Relaxed structures from a DFT study of the reaction O-H* + MgCp2 → O-Mg(C5H5)* + CpH (first ligand exchange) on hydroxylated MgO(111), with 13.1 bridging OH per nm²

They can include metastable forms and reference structures, such as a clean host or a free molecule. Learned potentials proposed many of the starting structures, and made any amorphous part.

A slab (C10H34Mg37O48), relaxed in r2SCAN+rVV10 with the first 36 atoms held:
129
Lattice="10.2758 0 0 -5.1379 8.8991 0 0 0 27.5" pbc="T T F"
H 0.854 1.482 6
H 5.992 1.482 6
H 3.423 2.966 6
H 8.561 2.966 6
H 0.854 4.449 6
H 5.992 4.449 6
H -1.714 5.932 6
H 3.423 5.932 6
H 0.854 7.415 6
H 5.992 7.415 6
H -1.715 8.898 6
H 3.424 8.898 6
O 0.855 1.48 6.954
O 5.993 1.48 6.954
O 3.424 2.963 6.954
O 8.562 2.963 6.954
O 0.855 4.446 6.954
O 5.993 4.446 6.954
O -1.714 5.929 6.954
O 3.424 5.929 6.954
O 0.855 7.412 6.954
O 5.993 7.412 6.954
O -1.714 8.896 6.954
O 3.424 8.896 6.954
Mg 2.567 1.48 8.017
Mg 7.705 1.48 8.017
Mg -0.002 2.963 8.017
Mg 5.136 2.963 8.017
Mg 2.567 4.446 8.017
Mg 7.705 4.446 8.017
Mg -0.002 5.93 8.017
Mg 5.136 5.93 8.017
Mg -2.57 7.413 8.017
Mg 2.567 7.413 8.017
Mg -0.002 8.896 8.017
Mg 5.136 8.896 8.017
O 4.282 1.483 9.235
O 9.417 1.477 9.236
O 1.711 2.965 9.232
O 6.848 2.962 9.238
O -0.862 4.444 9.232
O 4.287 4.451 9.241
O 1.714 5.931 9.23
O 6.843 5.927 9.242
O -0.86 7.415 9.229
O 4.285 7.408 9.243
O -3.43 8.898 9.233
O 1.713 8.895 9.235
Mg 0.852 1.485 10.448
Mg 3.423 2.959 10.448
Mg 0.851 4.443 10.444
Mg 5.996 4.444 10.449
Mg -1.709 5.929 10.444
Mg 3.425 5.93 10.443
Mg -4.283 7.417 10.444
Mg 0.852 7.417 10.443
Mg -1.711 8.898 10.449
Mg 8.558 0.002 10.452
Mg 5.989 1.474 10.453
Mg -1.711 2.963 10.453
O 2.568 1.482 11.646
O 2.583 4.454 11.639
O -0.001 5.929 11.627
O -2.586 7.412 11.638
O 7.704 1.479 11.663
O -0.006 2.96 11.659
O 5.141 2.974 11.672
O 7.693 4.44 11.669
O 5.138 5.93 11.733
O 2.578 7.409 11.658
O 0.002 8.897 11.657
O 5.134 8.89 11.668
Mg 1.709 -0.001 12.842
Mg 6.838 2.947 12.846
Mg 1.713 5.922 12.817
Mg 6.837 0 12.908
Mg 4.259 1.464 12.924
Mg 9.407 1.498 12.909
Mg 1.712 2.95 12.887
Mg 4.264 4.41 12.867
Mg -0.839 4.459 12.909
Mg -3.384 5.947 12.855
Mg -0.841 7.406 12.885
Mg 4.262 7.452 12.875
O 8.557 0.004 13.946
O 0.847 1.452 13.934
O 5.988 1.506 13.937
O 3.426 2.971 13.929
O 0.893 4.453 13.885
O -1.717 5.932 13.907
O 0.895 7.379 13.918
O -1.747 8.864 13.904
O 8.509 3.001 13.96
O 5.993 4.544 14.141
O 3.532 5.925 14.07
O 5.955 7.347 14.086
H 6.691 4.195 14.71
H 1.022 4.528 14.836
H 2.9 5.944 14.811
H -3.891 7.797 14.836
H 0.965 1.459 14.884
H 5.94 1.491 14.891
H -1.597 2.937 14.899
H 3.352 3.143 14.873
H -1.728 6.053 14.867
H 0.859 7.265 14.869
H -1.779 8.731 14.858
H 3.394 8.835 14.899
Mg 5.142 5.934 15.386
H 0.484 5.103 16.618
H -0.446 7.426 16.691
H 2.828 0.455 16.831
H 2.208 3.046 16.762
C 2.461 4.097 16.842
C 1.555 5.175 16.759
C -1.51 7.27 16.811
C -2.492 8.286 16.867
C -2.144 6.038 16.992
C 2.26 6.365 16.995
C 3.732 4.613 17.145
H -1.66 5.075 17.089
H 1.835 7.355 17.099
C -3.736 7.684 17.104
C 3.613 6.033 17.242
C -3.535 6.269 17.16
H -4.653 8.218 17.318
H 4.596 4.018 17.418
H 6.087 5.564 17.658
H 4.315 6.693 17.728

A slab (C10H34Mg37O48), relaxed in r2SCAN+rVV10 with the first 36 atoms held:
129
Lattice="10.2758 0 0 -5.1379 8.8991 0 0 0 27.5" pbc="T T F"
H 0.854 1.482 6
H 5.992 1.482 6
H 3.423 2.966 6
H 8.561 2.966 6
H 0.854 4.449 6
H 5.992 4.449 6
H -1.714 5.932 6
H 3.423 5.932 6
H 0.854 7.415 6
H 5.992 7.415 6
H -1.715 8.898 6
H 3.424 8.898 6
O 0.855 1.48 6.954
O 5.993 1.48 6.954
O 3.424 2.963 6.954
O 8.562 2.963 6.954
O 0.855 4.446 6.954
O 5.993 4.446 6.954
O -1.714 5.929 6.954
O 3.424 5.929 6.954
O 0.855 7.412 6.954
O 5.993 7.412 6.954
O -1.714 8.896 6.954
O 3.424 8.896 6.954
Mg 2.567 1.48 8.017
Mg 7.705 1.48 8.017
Mg -0.002 2.963 8.017
Mg 5.136 2.963 8.017
Mg 2.567 4.446 8.017
Mg 7.705 4.446 8.017
Mg -0.002 5.93 8.017
Mg 5.136 5.93 8.017
Mg -2.57 7.413 8.017
Mg 2.567 7.413 8.017
Mg -0.002 8.896 8.017
Mg 5.136 8.896 8.017
O 4.282 1.479 9.235
O 9.416 1.479 9.228
O 1.714 2.965 9.232
O 6.849 2.963 9.233
O 4.281 4.447 9.236
O -0.858 4.45 9.232
O 1.713 5.933 9.243
O 6.847 5.93 9.234
O -0.857 7.414 9.237
O 4.274 7.41 9.239
O -3.427 8.897 9.232
O 1.712 8.89 9.24
Mg 0.857 1.481 10.444
Mg 5.991 1.483 10.449
Mg 3.422 2.958 10.448
Mg 8.561 2.966 10.444
Mg 0.85 4.441 10.448
Mg 6 4.447 10.447
Mg 3.425 5.93 10.448
Mg -4.278 7.415 10.446
Mg 3.423 8.896 10.442
Mg 3.422 0.001 10.45
Mg -1.716 5.928 10.452
Mg 0.853 7.413 10.451
O 7.703 1.47 11.645
O -0.003 2.963 11.631
O 5.126 8.89 11.639
O 2.571 1.481 11.658
O 5.136 2.964 11.655
O 7.704 4.447 11.659
O 2.575 4.453 11.662
O 0 5.937 11.664
O 5.134 5.932 11.664
O -2.57 7.416 11.652
O 2.568 7.409 11.721
O 0.004 8.894 11.667
Mg 9.416 1.475 12.826
Mg 4.288 4.444 12.832
Mg 1.724 -0.001 12.893
Mg 6.834 0.033 12.874
Mg 4.278 1.498 12.911
Mg 1.695 2.945 12.898
Mg 6.845 2.974 12.894
Mg -0.868 4.426 12.901
Mg -3.416 5.944 12.905
Mg 1.695 5.893 12.865
Mg -0.855 7.422 12.852
Mg 4.325 7.426 12.868
O 0.828 1.459 13.901
O 5.994 1.492 13.941
O 8.554 2.927 13.915
O 3.42 3.017 13.943
O 0.85 4.438 13.91
O 5.963 4.473 13.938
O -1.682 5.95 13.936
O -4.275 7.424 13.942
O -1.682 8.89 13.938
O 3.403 6.015 14.07
O 0.949 7.413 14.065
O 3.371 8.814 14.05
H 8.761 0.464 14.815
H 0.665 1.383 14.846
H 3.694 5.415 14.764
H 0.365 7.214 14.814
H 6.131 1.445 14.888
H 8.626 2.784 14.862
H 3.395 2.886 14.89
H 0.823 4.392 14.866
H 6.038 4.395 14.888
H -1.833 5.931 14.88
H 5.856 7.585 14.878
H -1.74 8.876 14.892
Mg 2.553 7.358 15.426
H -0.135 5.797 15.895
H 2.321 4.688 16.101
H -0.3 2.555 16.545
C -0.719 1.564 16.687
C 0.574 5.978 16.692
H 1.1 0.279 16.783
C 0.02 0.367 16.82
C 1.909 5.437 16.77
C 8.2 1.268 16.914
H 7.394 1.99 16.973
C 4.264 8.229 17.135
C 2.95 8.786 17.199
H 4.531 7.228 17.447
H 2.092 8.3 17.659
C 0.264 6.529 17.943
C 2.355 5.643 18.099
H -0.661 7.025 18.205
H 3.309 5.327 18.498
C 1.362 6.328 18.8
H 1.438 6.676 19.821

A slab (C10H34Mg37O48), relaxed in r2SCAN+rVV10 with the first 36 atoms held:
129
Lattice="10.2758 0 0 -5.1379 8.8991 0 0 0 27.5" pbc="T T F"
H 0.854 1.482 6
H 5.992 1.482 6
H 3.423 2.966 6
H 8.561 2.966 6
H 0.854 4.449 6
H 5.992 4.449 6
H -1.714 5.932 6
H 3.423 5.932 6
H 0.854 7.415 6
H 5.992 7.415 6
H -1.714 8.898 6
H 3.424 8.898 6
O 0.855 1.48 6.954
O 5.993 1.48 6.954
O 3.424 2.963 6.954
O 8.562 2.963 6.954
O 0.855 4.446 6.954
O 5.993 4.446 6.954
O -1.714 5.929 6.954
O 3.424 5.929 6.954
O 0.855 7.412 6.954
O 5.993 7.412 6.954
O -1.714 8.896 6.954
O 3.424 8.896 6.954
Mg 2.567 1.48 8.016
Mg 7.705 1.48 8.016
Mg -0.002 2.963 8.016
Mg 5.136 2.963 8.016
Mg 2.567 4.446 8.016
Mg 7.705 4.446 8.016
Mg -0.002 5.93 8.016
Mg 5.136 5.93 8.016
Mg -2.57 7.413 8.016
Mg 2.567 7.413 8.016
Mg -0.002 8.896 8.016
Mg 5.136 8.896 8.016
O 4.28 1.48 9.236
O 9.417 1.48 9.236
O 1.711 2.963 9.235
O 6.849 2.963 9.235
O -0.858 4.445 9.235
O 4.279 4.447 9.235
O 1.711 5.929 9.236
O 6.85 5.93 9.235
O -0.858 7.413 9.234
O 4.281 7.413 9.234
O -3.426 8.896 9.234
O 1.71 8.896 9.233
Mg 0.855 1.48 10.448
Mg 5.993 1.479 10.448
Mg 3.423 2.964 10.448
Mg 8.56 2.962 10.447
Mg 0.853 4.445 10.446
Mg 5.992 4.446 10.447
Mg -1.715 5.931 10.447
Mg 3.424 5.931 10.447
Mg -4.281 7.414 10.446
Mg 0.854 7.415 10.448
Mg -1.714 8.896 10.448
Mg 3.423 8.896 10.447
O 2.566 1.481 11.659
O 7.704 1.478 11.665
O -0.003 2.962 11.661
O 5.137 2.966 11.655
O 2.564 4.444 11.666
O 7.703 4.446 11.659
O -0.006 5.929 11.655
O 5.138 5.93 11.659
O -2.569 7.414 11.663
O 2.568 7.418 11.653
O -5.136 8.898 11.658
O -0.001 8.895 11.661
Mg 4.281 1.479 12.865
Mg 9.419 1.481 12.879
Mg 1.712 2.961 12.89
Mg 6.846 2.964 12.879
Mg -0.861 4.446 12.868
Mg 4.281 4.447 12.884
Mg 1.709 5.929 12.866
Mg 6.848 5.929 12.881
Mg -0.859 7.414 12.886
Mg 4.282 7.416 12.866
Mg -3.424 8.898 12.881
Mg 1.712 8.898 12.892
O 3.425 0 13.945
O 0.852 1.476 13.947
O 5.988 1.485 13.945
O -1.712 2.967 13.941
O 3.43 2.957 13.943
O 0.852 4.45 13.944
O 5.994 4.447 13.948
O -1.711 5.927 13.946
O 3.421 5.94 13.921
O 0.858 7.405 13.927
O 5.99 7.413 13.943
O 3.428 8.894 13.948
H 3.467 0.046 14.898
H 0.897 1.508 14.899
H 5.907 1.528 14.895
H 3.502 2.902 14.893
H 8.509 2.934 14.893
H 5.942 4.412 14.901
H 0.684 4.47 14.883
H -1.789 5.876 14.895
H 3.402 6.038 14.868
H 0.89 7.325 14.876
H -4.231 7.444 14.895
H 3.569 8.894 14.891
H 2.521 4.447 15.899
H 6.85 -0.001 16.054
H -0.473 7.393 16.46
H 4.656 5.917 16.592
C 2.819 4.686 16.912
C 1.338 8.577 17.017
C 0.183 7.776 17.23
C 3.947 5.47 17.277
Mg 2.035 6.586 18.002
C 2.176 4.271 18.106
H 1.294 3.65 18.168
C 1.891 8.887 18.286
H 7.907 0.592 18.464
C 0.028 7.594 18.628
C 3.997 5.537 18.693
H -0.763 7.04 19.113
C 2.905 4.794 19.205
H 4.745 6.051 19.278
C 1.082 8.281 19.28
H 2.674 4.645 20.25
H 1.237 8.341 20.348

A slab (C5H28Mg37O48), relaxed in r2SCAN+rVV10 with the first 36 atoms held:
118
Lattice="10.2758 0 0 -5.1379 8.8991 0 0 0 27.5" pbc="T T F"
H 0.854 1.482 6
H 5.992 1.482 6
H 3.423 2.966 6
H 8.561 2.966 6
H 0.854 4.449 6
H 5.992 4.449 6
H -1.714 5.932 6
H 3.423 5.932 6
H 0.854 7.415 6
H 5.992 7.415 6
H -1.715 8.898 6
H 3.424 8.898 6
O 0.855 1.48 6.954
O 5.993 1.48 6.954
O 3.424 2.963 6.954
O 8.562 2.963 6.954
O 0.855 4.446 6.954
O 5.993 4.446 6.954
O -1.714 5.929 6.954
O 3.424 5.929 6.954
O 0.855 7.412 6.954
O 5.993 7.412 6.954
O -1.714 8.896 6.954
O 3.424 8.896 6.954
Mg 2.567 1.48 8.017
Mg 7.705 1.48 8.017
Mg -0.002 2.963 8.017
Mg 5.136 2.963 8.017
Mg 2.567 4.446 8.017
Mg 7.705 4.446 8.017
Mg -0.002 5.93 8.017
Mg 5.136 5.93 8.017
Mg -2.57 7.413 8.017
Mg 2.567 7.413 8.017
Mg -0.002 8.896 8.017
Mg 5.136 8.896 8.017
O 6.848 0 9.232
O 4.279 1.481 9.236
O 9.418 1.481 9.238
O 1.709 2.959 9.234
O 6.849 2.964 9.236
O -0.857 4.446 9.236
O 4.278 4.446 9.234
O -3.423 5.931 9.233
O 1.711 5.927 9.234
O -0.857 7.413 9.236
O 4.281 7.414 9.231
O -3.426 8.896 9.238
Mg 0.849 1.47 10.448
Mg 5.999 1.481 10.445
Mg 3.423 2.965 10.439
Mg 8.561 2.958 10.448
Mg 0.857 4.446 10.438
Mg 5.997 4.451 10.444
Mg -1.717 5.935 10.445
Mg 3.427 5.936 10.446
Mg 0.856 7.419 10.444
Mg -1.718 8.893 10.448
Mg 5.984 7.415 10.462
Mg 3.429 8.89 10.463
O 5.147 5.928 11.637
O 2.56 7.422 11.637
O 5.135 0.003 11.656
O 2.571 1.479 11.666
O 7.706 1.485 11.669
O -0.004 2.966 11.666
O 5.132 2.969 11.662
O -2.565 4.448 11.656
O 2.55 4.418 11.661
O 0.006 5.928 11.662
O -2.567 7.416 11.668
O 5.136 8.896 11.671
Mg 4.293 1.497 12.834
Mg 1.696 2.937 12.836
Mg -0.849 4.466 12.835
Mg 6.849 0.004 12.887
Mg 9.417 1.457 12.902
Mg 6.868 2.973 12.89
Mg 4.302 4.491 12.853
Mg -3.421 5.933 12.886
Mg 1.738 5.971 12.853
Mg -0.859 7.434 12.89
Mg -3.446 8.883 12.903
Mg 4.236 7.337 12.961
O 3.423 0.061 13.949
O 0.863 1.494 13.944
O 5.977 1.508 13.935
O -1.657 2.995 13.948
O 6.012 4.444 13.934
O -1.683 5.929 13.934
O 0.842 7.428 13.933
O 3.378 5.853 13.96
O 5.998 7.401 13.956
O 3.411 8.895 13.956
O 3.369 3.022 14.072
O 0.932 4.428 14.072
H 3.447 2.37 14.775
H 0.328 4.168 14.774
H 0.866 1.497 14.899
H 5.984 1.451 14.888
H 8.464 2.925 14.888
H 5.842 4.502 14.872
H -1.738 5.906 14.887
H 0.979 7.311 14.872
H 5.88 7.305 14.899
H 3.39 8.742 14.899
H -1.687 8.79 14.888
Mg 2.671 4.626 15.205
H 2.717 2.09 17.154
C 2.626 3.168 17.202
H 0.42 3.477 17.163
C 1.417 3.898 17.207
C 3.694 4.089 17.331
C 1.735 5.272 17.337
H 4.743 3.839 17.401
C 3.142 5.388 17.419
H 1.026 6.085 17.411
H 3.699 6.308 17.528

A slab (C5H28Mg37O48), relaxed in r2SCAN+rVV10 with the first 36 atoms held:
118
Lattice="10.2758 0 0 -5.1379 8.8991 0 0 0 27.5" pbc="T T F"
H 0.854 1.482 6
H 5.992 1.482 6
H 3.423 2.966 6
H 8.561 2.966 6
H 0.854 4.449 6
H 5.992 4.449 6
H -1.714 5.932 6
H 3.423 5.932 6
H 0.854 7.415 6
H 5.992 7.415 6
H -1.715 8.898 6
H 3.424 8.898 6
O 0.855 1.48 6.954
O 5.993 1.48 6.954
O 3.424 2.963 6.954
O 8.562 2.963 6.954
O 0.855 4.446 6.954
O 5.993 4.446 6.954
O -1.714 5.929 6.954
O 3.424 5.929 6.954
O 0.855 7.412 6.954
O 5.993 7.412 6.954
O -1.714 8.896 6.954
O 3.424 8.896 6.954
Mg 2.567 1.48 8.017
Mg 7.705 1.48 8.017
Mg -0.002 2.963 8.017
Mg 5.136 2.963 8.017
Mg 2.567 4.446 8.017
Mg 7.705 4.446 8.017
Mg -0.002 5.93 8.017
Mg 5.136 5.93 8.017
Mg -2.57 7.413 8.017
Mg 2.567 7.413 8.017
Mg -0.002 8.896 8.017
Mg 5.136 8.896 8.017
O 4.277 1.482 9.233
O 9.418 1.479 9.236
O 1.711 2.964 9.236
O 6.849 2.963 9.236
O -0.86 4.444 9.233
O 4.28 4.447 9.236
O 1.713 5.931 9.234
O 6.849 5.929 9.238
O -0.859 7.413 9.231
O 4.285 7.413 9.234
O -3.427 8.897 9.237
O 1.713 8.895 9.234
Mg 0.86 1.478 10.448
Mg 5.987 1.481 10.444
Mg 3.42 2.958 10.445
Mg 8.558 2.969 10.445
Mg 0.849 4.445 10.444
Mg 5.997 4.449 10.448
Mg 3.423 5.931 10.439
Mg -4.27 7.413 10.448
Mg 0.847 7.413 10.446
Mg 3.423 8.895 10.438
Mg -1.712 5.938 10.463
Mg -1.712 8.888 10.462
O 5.133 0.007 11.638
O -0.005 5.92 11.638
O 10.274 0.001 11.665
O 2.563 1.482 11.668
O 7.702 1.474 11.661
O -0.006 2.96 11.655
O 5.132 2.967 11.655
O 7.701 4.445 11.669
O 2.565 4.453 11.662
O 5.136 5.925 11.666
O -2.571 7.413 11.67
O 2.601 7.413 11.66
Mg 9.398 1.484 12.834
Mg 4.26 4.443 12.835
Mg 4.311 7.413 12.834
Mg 4.274 1.483 12.885
Mg 1.693 2.952 12.888
Mg 6.83 2.975 12.888
Mg -0.864 4.443 12.886
Mg -3.407 5.94 12.904
Mg 1.663 5.933 12.855
Mg -3.407 8.887 12.902
Mg 1.663 8.894 12.853
Mg -0.768 7.413 12.962
O 5.985 1.5 13.933
O 8.545 2.937 13.934
O 3.407 2.99 13.934
O 0.848 4.428 13.933
O 5.976 7.414 13.943
O 3.431 0.008 13.955
O 0.799 1.449 13.95
O 5.937 4.478 13.953
O -1.708 5.92 13.956
O 0.947 7.414 13.963
O 3.404 6.007 14.071
O 3.403 8.823 14.066
H 9.067 0.315 14.769
H 3.939 5.618 14.768
H 6.015 1.32 14.871
H 0.94 1.562 14.888
H -1.685 2.968 14.887
H 3.455 2.953 14.887
H 6.074 4.349 14.889
H 0.874 4.599 14.872
H -1.578 5.976 14.9
H 5.967 7.415 14.898
H -1.57 8.849 14.898
Mg 2.37 7.417 15.204
H 9.518 0.095 17.141
H 4.714 6.333 17.103
C 3.768 6.853 17.173
C 3.591 8.254 17.192
C 2.494 6.249 17.319
C 2.209 8.521 17.344
H 6.894 0.6 17.429
H 2.297 5.188 17.377
C 1.533 7.281 17.431
H 0.47 7.146 17.566

A slab (C5H28Mg37O48), relaxed in r2SCAN+rVV10 with the first 36 atoms held:
118
Lattice="10.2758 0 0 -5.1379 8.8991 0 0 0 27.5" pbc="T T F"
H 0.854 1.482 6
H 5.992 1.482 6
H 3.423 2.966 6
H 8.561 2.966 6
H 0.854 4.449 6
H 5.992 4.449 6
H -1.714 5.932 6
H 3.423 5.932 6
H 0.854 7.415 6
H 5.992 7.415 6
H -1.714 8.898 6
H 3.424 8.898 6
O 0.855 1.48 6.954
O 5.993 1.48 6.954
O 3.424 2.963 6.954
O 8.562 2.963 6.954
O 0.855 4.446 6.954
O 5.993 4.446 6.954
O -1.714 5.929 6.954
O 3.424 5.929 6.954
O 0.855 7.412 6.954
O 5.993 7.412 6.954
O -1.714 8.896 6.954
O 3.424 8.896 6.954
Mg 2.567 1.48 8.016
Mg 7.705 1.48 8.016
Mg -0.002 2.963 8.016
Mg 5.136 2.963 8.016
Mg 2.567 4.446 8.016
Mg 7.705 4.446 8.016
Mg -0.002 5.93 8.016
Mg 5.136 5.93 8.016
Mg -2.57 7.413 8.016
Mg 2.567 7.413 8.016
Mg -0.002 8.896 8.016
Mg 5.136 8.896 8.016
O 4.279 1.477 9.232
O 9.419 1.48 9.237
O 1.711 2.963 9.236
O 6.85 2.962 9.231
O -0.855 4.445 9.232
O 4.28 4.449 9.234
O 1.712 5.93 9.236
O 6.847 5.931 9.234
O -0.858 7.413 9.236
O 4.277 7.417 9.234
O -3.428 8.895 9.236
O 1.711 8.896 9.237
Mg 8.555 0.008 10.448
Mg 0.851 1.483 10.447
Mg 3.425 2.957 10.443
Mg 0.852 4.441 10.444
Mg 5.996 4.44 10.445
Mg -1.71 5.925 10.443
Mg 3.425 5.93 10.438
Mg 0.854 7.418 10.448
Mg 5.992 7.411 10.438
Mg -1.708 8.896 10.444
Mg 5.999 1.486 10.462
Mg 8.553 2.961 10.462
O 5.129 2.955 11.637
O -2.56 4.448 11.637
O 2.566 1.474 11.655
O 7.705 1.48 11.67
O 0.002 2.96 11.668
O 2.575 4.448 11.662
O 0.004 5.928 11.655
O 5.12 5.959 11.66
O -2.575 7.407 11.662
O 2.564 7.41 11.666
O -5.135 8.897 11.666
O -0.001 8.892 11.668
Mg 1.718 5.91 12.834
Mg 4.265 7.439 12.835
Mg -3.414 8.88 12.834
Mg 6.848 0.019 12.903
Mg 4.28 1.473 12.884
Mg 9.4 1.493 12.902
Mg 1.71 2.942 12.887
Mg -0.852 4.442 12.884
Mg 4.307 4.406 12.853
Mg 6.871 5.886 12.853
Mg -0.839 7.402 12.888
Mg 6.805 3.04 12.96
O 0.855 1.417 13.95
O 3.411 2.948 13.932
O 0.886 4.446 13.934
O -1.694 5.932 13.932
O -1.73 8.868 13.934
O 3.432 8.881 13.943
O 5.979 1.481 13.954
O -1.708 2.974 13.954
O 5.947 4.524 13.961
O 0.911 7.38 13.951
O 3.5 5.949 14.071
O 5.939 7.355 14.069
H 2.896 6.219 14.768
H -4.251 8.004 14.773
H 3.418 0.032 14.887
H 0.886 1.597 14.887
H 5.96 1.631 14.897
H 3.545 3.061 14.871
H 8.447 3.067 14.897
H 0.832 4.47 14.886
H -1.862 5.869 14.871
H 0.734 7.439 14.888
H 3.441 8.877 14.898
Mg 5.237 5.753 15.204
H 3.086 7.142 17.12
C 4.029 6.615 17.185
C 5.311 7.207 17.202
H -4.755 8.268 17.153
C 4.193 5.215 17.32
C 6.27 6.176 17.345
H 3.397 4.484 17.373
C 5.577 4.945 17.425
H -2.936 6.309 17.427
H 6.027 3.971 17.547

A slab (C5H28Mg37O48), relaxed in r2SCAN+rVV10 with the first 36 atoms held:
118
Lattice="10.2758 0 0 -5.1379 8.8991 0 0 0 27.5" pbc="T T F"
H 0.854 1.482 6
H 5.992 1.482 6
H 3.423 2.966 6
H 8.561 2.966 6
H 0.854 4.449 6
H 5.992 4.449 6
H -1.714 5.932 6
H 3.423 5.932 6
H 0.854 7.415 6
H 5.992 7.415 6
H -1.714 8.898 6
H 3.424 8.898 6
O 0.855 1.48 6.954
O 5.993 1.48 6.954
O 3.424 2.963 6.954
O 8.562 2.963 6.954
O 0.855 4.446 6.954
O 5.993 4.446 6.954
O -1.714 5.929 6.954
O 3.424 5.929 6.954
O 0.855 7.412 6.954
O 5.993 7.412 6.954
O -1.714 8.896 6.954
O 3.424 8.896 6.954
Mg 2.567 1.48 8.016
Mg 7.705 1.48 8.016
Mg -0.002 2.963 8.016
Mg 5.136 2.963 8.016
Mg 2.567 4.446 8.016
Mg 7.705 4.446 8.016
Mg -0.002 5.93 8.016
Mg 5.136 5.93 8.016
Mg -2.57 7.413 8.016
Mg 2.567 7.413 8.016
Mg -0.002 8.896 8.016
Mg 5.136 8.896 8.016
O 4.277 1.482 9.232
O 9.418 1.479 9.236
O 1.71 2.964 9.236
O 6.848 2.963 9.236
O -0.861 4.444 9.232
O 4.279 4.448 9.236
O 1.713 5.931 9.234
O 6.848 5.929 9.238
O -0.86 7.413 9.231
O 4.284 7.413 9.234
O -3.427 8.897 9.238
O 1.713 8.895 9.234
Mg 0.859 1.478 10.448
Mg 5.987 1.482 10.443
Mg 3.419 2.958 10.444
Mg 8.558 2.968 10.444
Mg 0.848 4.445 10.443
Mg 5.997 4.449 10.448
Mg 3.423 5.931 10.438
Mg -4.271 7.413 10.448
Mg 0.847 7.413 10.445
Mg 3.423 8.895 10.439
Mg -1.713 5.938 10.461
Mg -1.713 8.888 10.462
O 5.133 0.007 11.636
O -0.006 5.919 11.635
O 10.273 0.001 11.667
O 2.563 1.482 11.668
O 7.702 1.473 11.663
O -0.006 2.96 11.655
O 5.131 2.967 11.655
O 7.701 4.445 11.668
O 2.565 4.453 11.662
O 5.135 5.925 11.667
O -2.57 7.413 11.67
O 2.601 7.413 11.661
Mg 9.397 1.483 12.836
Mg 4.258 4.443 12.835
Mg 4.31 7.413 12.837
Mg 4.273 1.484 12.885
Mg 1.692 2.952 12.888
Mg 6.83 2.974 12.888
Mg -0.864 4.443 12.884
Mg -3.407 5.939 12.903
Mg 1.661 5.932 12.851
Mg -3.407 8.886 12.903
Mg 1.661 8.893 12.853
Mg -0.771 7.412 12.956
O 5.985 1.499 13.933
O 8.544 2.936 13.934
O 3.407 2.99 13.934
O 0.848 4.427 13.932
O 5.976 7.412 13.943
O 3.431 0.007 13.954
O 0.799 1.448 13.952
O 5.937 4.478 13.951
O -1.707 5.918 13.955
O 0.942 7.411 13.957
O 3.401 6.006 14.073
O 3.4 8.819 14.074
H 9.061 0.318 14.775
H 3.932 5.612 14.771
H 6.017 1.329 14.872
H 0.939 1.572 14.889
H -1.682 2.98 14.886
H 3.452 2.956 14.887
H 6.082 4.362 14.888
H 0.882 4.604 14.87
H -1.557 5.984 14.896
H 5.978 7.412 14.898
H -1.556 8.848 14.895
Mg 2.356 7.41 15.205
H 4.784 8.189 17.134
H 4.034 5.614 17.223
C 3.372 6.47 17.24
C 3.767 7.825 17.194
H 7.709 0.805 17.323
C 2.601 8.623 17.298
C 1.962 6.426 17.366
C 1.488 7.759 17.406
H 1.358 5.535 17.462
H 0.455 8.061 17.507
